Relaxed point defects in AgIn3Sb2Te2 (P-4m2)

Each is one defect in a periodic cell, named by the atoms that it adds and removes. Nearby atoms may have rearranged, and its site needn't be the most stable one. Unless it was free, the lattice is the bulk crystal's, which may come from another functional.

One interstitial Co atom (Ag6CoIn18Sb12Te12, charge -1, atomic moments summing to 1.8 μB), relaxed in r2SCAN+rVV10:
49
Lattice="-9.157 4.5785 0 -9.157 -9.157 0 4.5785 0 13.0058" pbc="T T T"
Ag -9.205 -4.567 0.122
Ag -13.743 -0.064 0.087
Ag -9.088 -0.071 0.079
Te -15.967 -4.521 1.491
Te -2.376 0.053 1.521
Te -6.878 -4.458 1.621
Te -11.514 -4.438 1.623
Te -11.418 0.024 1.581
Te -6.783 0.042 1.582
Co -0.02 -0.816 2.765
In -11.505 -6.745 3.248
In -2.337 -2.259 3.225
In -6.813 2.345 3.223
In -6.806 -6.76 3.262
In -6.919 -2.187 3.333
In -11.384 -2.184 3.351
Sb -9.162 -7.868 4.263
Sb -13.718 -2.175 4.934
Sb -4.578 -2.233 4.902
Sb -9.144 2.34 4.926
Sb -4.596 2.414 4.931
Sb -9.147 -2.469 5.006
In -9.184 -5.194 6.158
In -9.181 -0.088 6.442
In -4.573 0.075 6.512
In -13.7 -4.459 6.605
In -4.631 -4.488 6.627
In 0.023 -0.006 6.743
Sb -7.035 -4.46 8.075
Sb -11.305 -4.414 8.075
Sb -6.898 0.089 8.114
Sb -2.275 -4.487 8.152
Sb -2.345 0.137 8.234
Sb 2.354 0.152 8.278
In -6.855 -2.218 9.747
In -6.814 -6.636 9.83
In -11.501 -2.21 9.8
In -2.316 -2.203 9.795
In -6.843 2.362 9.783
In -2.322 2.517 9.768
Te -9.165 -6.893 11.408
Te -0.003 -2.395 11.417
Te -9.156 -2.261 11.419
Te -4.58 -2.315 11.479
Te -4.576 2.218 11.474
Te -4.598 -6.853 11.568
Ag -9.107 -4.598 12.897
Ag -0.024 -0.087 12.863
Ag -4.61 4.494 13.002

One interstitial Co atom (Ag6CoIn18Sb12Te12, atomic moments summing to 1.2 μB), loosely relaxed in r2SCAN+rVV10:
49
Lattice="-9.157 4.5785 0 -9.157 -9.157 0 4.5785 0 13.0058" pbc="T T T"
Ag -13.752 -0.052 0.025
Ag -9.076 -0.065 0.05
Ag -9.242 -4.585 0.064
Te -6.899 -4.538 1.536
Te -6.736 -0.129 1.484
Te -11.421 -0.014 1.524
Te -11.548 -4.541 1.57
Te -16.092 -4.427 1.643
Te -2.228 0.079 1.647
Co -9.102 3.609 2.731
In -6.884 2.162 3.101
In -2.194 -2.36 3.248
In -11.46 -2.266 3.236
In -6.797 -2.312 3.234
In -11.448 -6.766 3.318
In -6.889 -6.73 3.287
Sb -9.133 -2.252 4.812
Sb -4.499 -2.28 4.843
Sb -4.651 2.321 4.817
Sb -9.162 -6.765 4.929
Sb -13.736 -2.243 4.881
Sb -9.064 2.398 5.005
In -13.785 -4.556 6.486
In -4.567 -4.54 6.526
In -9.193 -0.007 6.492
In -4.565 0.031 6.453
In -9.185 -4.469 6.557
In -0.032 0.129 6.604
Sb -6.868 0.014 8.082
Sb -11.503 -4.521 8.154
Sb -6.87 -4.523 8.152
Sb -2.294 -4.536 8.167
Sb -2.344 0.067 8.182
Sb 2.29 0.068 8.183
In -6.853 2.298 9.727
In -6.859 -6.796 9.812
In -11.498 -2.242 9.805
In -6.877 -2.236 9.782
In -2.299 -2.24 9.792
In -2.323 2.355 9.807
Te 0.032 -2.368 11.407
Te -9.182 -2.319 11.437
Te -9.173 -6.905 11.457
Te -4.61 -6.875 11.506
Te -4.596 -2.324 11.45
Te -4.615 2.221 11.464
Ag 0.138 -0.094 12.933
Ag -9.252 -4.621 12.989
Ag -4.584 4.502 12.953

One interstitial Co atom (Ag6CoIn18Sb12Te12, charge +2, atomic moments summing to 2.6 μB), loosely relaxed in r2SCAN+rVV10:
49
Lattice="-9.157 4.5785 0 -9.157 -9.157 0 4.5785 0 13.0058" pbc="T T T"
Ag -4.594 -4.547 0.035
Ag -9.085 -0.018 0.016
Te -11.583 -4.528 1.488
Te -6.944 -4.534 1.479
Te -11.423 0.008 1.498
Te -6.764 -0.012 1.507
Te -16.101 -4.597 1.618
Te -2.22 -0.012 1.622
Co -9.159 -8.182 2.493
In -11.55 -6.713 3.233
In -6.819 -6.703 3.239
In -11.483 -2.253 3.185
In -6.878 -2.283 3.198
In -2.302 -2.398 3.286
In -6.891 2.179 3.264
Sb -9.188 -2.295 4.789
Sb -4.615 -2.31 4.844
Sb -9.193 -6.935 4.854
Sb -13.731 -2.289 4.87
Sb -9.168 2.221 4.887
Sb -4.612 2.257 4.896
In -13.773 -4.588 6.502
In -4.593 -4.572 6.513
In -9.17 -4.527 6.479
In -9.175 -0.07 6.524
In -4.578 -0.053 6.518
In -0.018 -0.084 6.543
Sb -11.466 -4.604 8.098
Sb -6.892 -4.599 8.116
Sb -2.31 -4.581 8.137
Sb -6.877 -0.023 8.127
Sb 2.275 -0.015 8.15
Sb -2.307 -0.03 8.154
In -11.46 -2.306 9.726
In -2.292 2.278 9.748
In -6.89 -6.872 9.759
In -6.891 -2.307 9.759
In -2.296 -2.312 9.799
In -6.877 2.26 9.761
Te -9.175 -6.828 11.429
Te -4.592 -6.841 11.41
Te -4.609 -2.285 11.428
Te 0.013 -2.291 11.444
Te -9.198 -2.211 11.401
Te -4.575 2.247 11.421
Ag -13.742 -4.59 12.867
Ag -9.27 -4.496 12.893
Ag 0.081 0.033 12.918
Ag -4.693 -4.562 12.985

One interstitial Fe atom (Ag6FeIn18Sb12Te12, charge +2, atomic moments summing to 3.6 μB), relaxed in r2SCAN+rVV10:
49
Lattice="-9.157 4.5785 0 -9.157 -9.157 0 4.5785 0 13.0058" pbc="T T T"
Ag -9.06 -0.025 0.006
Ag -9.225 -4.554 0.051
Ag -13.719 -0.041 0.058
Te -11.542 -4.535 1.543
Te -6.891 -4.537 1.523
Te -11.385 -0.012 1.514
Te -6.754 -0.027 1.518
Te -16.037 -4.516 1.638
Te -2.26 0.031 1.639
Fe -9.133 3.685 2.563
In -11.467 -2.267 3.232
In -6.865 -2.29 3.222
In -11.468 -6.745 3.279
In -6.878 -6.713 3.304
In -2.402 -2.428 3.276
In -6.785 2.162 3.254
Sb -9.164 -2.264 4.827
Sb -9.183 -6.782 4.891
Sb -13.732 -2.258 4.877
Sb -4.63 -2.279 4.915
Sb -9.163 2.345 4.886
Sb -4.575 2.321 4.921
In -4.587 -4.575 6.547
In -13.756 -4.525 6.536
In -9.153 -0.055 6.549
In -4.568 0.018 6.535
In -9.166 -4.5 6.551
In -0.011 0.112 6.561
Sb -11.466 -4.546 8.155
Sb -6.879 -4.544 8.163
Sb -2.295 -4.533 8.151
Sb -6.858 0.029 8.151
Sb -2.301 0.025 8.171
Sb 2.282 0.035 8.166
In -6.874 -6.825 9.791
In -11.446 -2.254 9.773
In -6.878 -2.264 9.795
In -2.29 -2.261 9.804
In -6.864 2.318 9.781
In -2.288 2.326 9.785
Te 0.015 -2.373 11.439
Te -9.178 -2.283 11.447
Te -4.588 -2.296 11.449
Te -9.162 -6.909 11.451
Te -4.583 -6.819 11.45
Te -4.575 2.267 11.463
Ag -13.731 -4.554 12.916
Ag -9.191 -4.602 12.917
Ag 0.072 -0.08 12.908

One interstitial Fe atom (Ag6FeIn18Sb12Te12, charge +4, atomic moments summing to 3.7 μB), relaxed in r2SCAN+rVV10:
49
Lattice="-9.157 4.5785 0 -9.157 -9.157 0 4.5785 0 13.0058" pbc="T T T"
Ag -13.733 -0.022 0.029
Te -6.916 -4.567 1.473
Te -11.542 -4.545 1.499
Te -11.399 -0.037 1.474
Te -6.769 -0.04 1.503
Te -16.091 -4.586 1.696
Te -2.219 -0.005 1.685
Fe -0.005 -0.009 3.145
In -11.447 -2.277 3.194
In -6.886 -2.315 3.182
In -11.544 -6.713 3.258
In -6.762 -6.7 3.273
In -2.411 -2.471 3.255
In -6.791 2.126 3.27
Sb -9.16 -6.911 4.791
Sb -9.163 -2.293 4.811
Sb -9.179 2.328 4.794
Sb -13.675 -2.278 4.891
Sb -4.652 -2.308 4.874
Sb -4.584 2.285 4.95
In -4.578 -4.573 6.526
In -13.751 -4.548 6.532
In -9.161 -4.525 6.543
In -9.165 -0.054 6.541
In -4.569 -0.04 6.52
In -0.003 0.005 6.591
Sb -11.457 -4.594 8.142
Sb -6.866 -4.591 8.138
Sb -2.3 -4.541 8.146
Sb -6.861 0.026 8.128
Sb -2.309 0.003 8.163
Sb 2.297 0.02 8.167
In -11.434 -2.269 9.75
In -6.868 -6.841 9.805
In -6.895 -2.275 9.754
In -2.276 -2.274 9.811
In -6.858 2.3 9.784
In -2.28 2.297 9.8
Te -4.56 -6.871 11.437
Te -9.175 -2.275 11.429
Te -4.604 -2.299 11.418
Te -9.154 -6.887 11.469
Te 0.026 -2.341 11.454
Te -4.573 2.268 11.455
Ag -9.218 -4.559 12.927
Ag 0.07 -0.038 12.934
Ag -13.726 -4.581 12.977
Ag -4.658 -4.568 12.98
Ag -4.49 -0.019 12.991

One interstitial Fe atom (Ag6FeIn18Sb12Te12, atomic moments summing to 2.3 μB), loosely relaxed in r2SCAN+rVV10:
49
Lattice="-9.157 4.5785 0 -9.157 -9.157 0 4.5785 0 13.0058" pbc="T T T"
Ag -13.758 -0.046 0.039
Ag -9.082 -0.049 0.038
Ag -9.22 -4.566 0.062
Te -11.422 -0.096 1.511
Te -6.779 -0.081 1.54
Te -6.896 -4.561 1.56
Te -16.043 -4.485 1.624
Te -11.525 -4.549 1.572
Te -2.291 0.097 1.623
Fe -0.015 -0.809 2.644
In -2.173 -2.421 3.175
In -6.933 2.184 3.185
In -11.461 -6.772 3.305
In -6.888 -6.771 3.308
In -11.462 -2.3 3.257
In -6.799 -2.317 3.258
Sb -9.135 -2.269 4.831
Sb -4.47 -2.28 4.815
Sb -4.651 2.327 4.833
Sb -9.175 -6.788 4.929
Sb -13.738 -2.247 4.902
Sb -9.114 2.412 5
In -4.569 0.02 6.449
In -13.771 -4.557 6.508
In -4.572 -4.519 6.524
In -9.178 -0.005 6.484
In -9.167 -4.499 6.557
In -0.007 0.119 6.626
Sb -2.287 -4.543 8.15
Sb -6.866 0.015 8.089
Sb -11.484 -4.533 8.153
Sb -6.862 -4.518 8.164
Sb -2.339 0.052 8.171
Sb 2.306 0.066 8.206
In -6.844 2.292 9.743
In -6.85 -6.793 9.818
In -2.286 -2.256 9.782
In -11.487 -2.247 9.791
In -6.862 -2.231 9.793
In -2.328 2.339 9.793
Te -9.18 -6.902 11.442
Te 0.032 -2.371 11.416
Te -9.183 -2.298 11.432
Te -4.591 -6.856 11.502
Te -4.568 -2.313 11.451
Te -4.601 2.246 11.472
Ag -9.179 -4.605 12.939
Ag 0.033 -0.079 12.911
Ag -4.603 4.543 12.969

One interstitial Fe atom (Ag6FeIn18Sb12Te12, charge +1, atomic moments summing to 2.9 μB), loosely relaxed in r2SCAN+rVV10:
49
Lattice="-9.157 4.5785 0 -9.157 -9.157 0 4.5785 0 13.0058" pbc="T T T"
Ag -9.061 -0.03 0.018
Ag -9.218 -4.548 0.072
Ag -13.726 -0.051 0.06
Te -6.886 -4.559 1.548
Te -11.391 -0.036 1.522
Te -6.757 -0.048 1.523
Te -16.032 -4.499 1.627
Te -11.532 -4.549 1.562
Te -2.273 0.054 1.63
Fe -9.137 3.64 2.556
In -11.471 -2.283 3.24
In -6.849 -2.304 3.231
In -6.869 2.168 3.232
In -11.469 -6.771 3.296
In -6.895 -6.758 3.314
In -2.317 -2.412 3.253
Sb -9.158 -2.25 4.824
Sb -9.188 -6.778 4.92
Sb -13.74 -2.253 4.886
Sb -4.58 -2.28 4.876
Sb -4.62 2.316 4.879
Sb -9.17 2.411 4.951
In -4.574 -4.554 6.541
In -13.764 -4.543 6.518
In -9.165 -4.479 6.545
In -9.157 0.006 6.488
In -4.568 0.019 6.506
In -0.009 0.13 6.614
Sb -11.472 -4.544 8.147
Sb -2.276 -4.535 8.141
Sb -6.87 0.018 8.12
Sb -6.872 -4.535 8.156
Sb -2.322 0.039 8.187
Sb 2.301 0.046 8.194
In -6.853 -6.809 9.801
In -6.878 -2.253 9.789
In -2.293 -2.266 9.798
In -11.456 -2.249 9.767
In -6.856 2.297 9.766
In -2.299 2.336 9.797
Te -9.159 -6.912 11.447
Te 0.019 -2.382 11.429
Te -9.182 -2.297 11.441
Te -4.59 -2.302 11.45
Te -4.573 -6.811 11.464
Te -4.584 2.263 11.467
Ag -13.738 -4.559 12.91
Ag -9.19 -4.612 12.931
Ag 0.079 -0.09 12.909

One interstitial Fe atom (Ag6FeIn18Sb12Te12, charge +3, atomic moments summing to 4.3 μB), loosely relaxed in r2SCAN+rVV10:
49
Lattice="-9.157 4.5785 0 -9.157 -9.157 0 4.5785 0 13.0058" pbc="T T T"
Ag -13.732 -0.018 0.046
Ag -9.154 4.555 0.023
Te -11.545 -4.527 1.5
Te -6.92 -4.543 1.48
Te -11.393 -0.018 1.486
Te -6.785 -0.026 1.508
Te -16.072 -4.566 1.696
Te -2.257 0.014 1.669
Fe -0.024 0.001 3.087
In -11.436 -2.263 3.201
In -6.875 -2.297 3.193
In -11.537 -6.699 3.256
In -6.764 -6.683 3.275
In -2.385 -2.44 3.257
In -6.788 2.145 3.271
Sb -9.157 -6.921 4.786
Sb -9.153 -2.3 4.823
Sb -9.168 2.331 4.805
Sb -13.674 -2.283 4.888
Sb -4.633 -2.309 4.874
Sb -4.578 2.281 4.948
In -13.753 -4.555 6.537
In -9.159 -4.55 6.54
In -4.573 -4.58 6.525
In -9.166 -0.055 6.545
In -4.57 -0.045 6.529
In -0.009 0 6.6
Sb -11.452 -4.587 8.136
Sb -6.865 -4.6 8.132
Sb -2.298 -4.546 8.148
Sb -6.863 0.017 8.134
Sb -2.313 0.006 8.173
Sb 2.293 0.011 8.169
In -6.854 -6.853 9.801
In -11.435 -2.273 9.755
In -6.891 -2.29 9.752
In -2.283 -2.281 9.81
In -6.854 2.291 9.789
In -2.29 2.306 9.797
Te -4.557 -6.901 11.443
Te -9.17 -2.257 11.429
Te -4.606 -2.319 11.422
Te -9.153 -6.88 11.451
Te 0.023 -2.346 11.451
Te -4.572 2.271 11.465
Ag -9.208 -4.557 12.897
Ag 0.024 -0.037 12.9
Ag -4.661 -4.603 12.975
Ag -4.5 -0.041 12.973
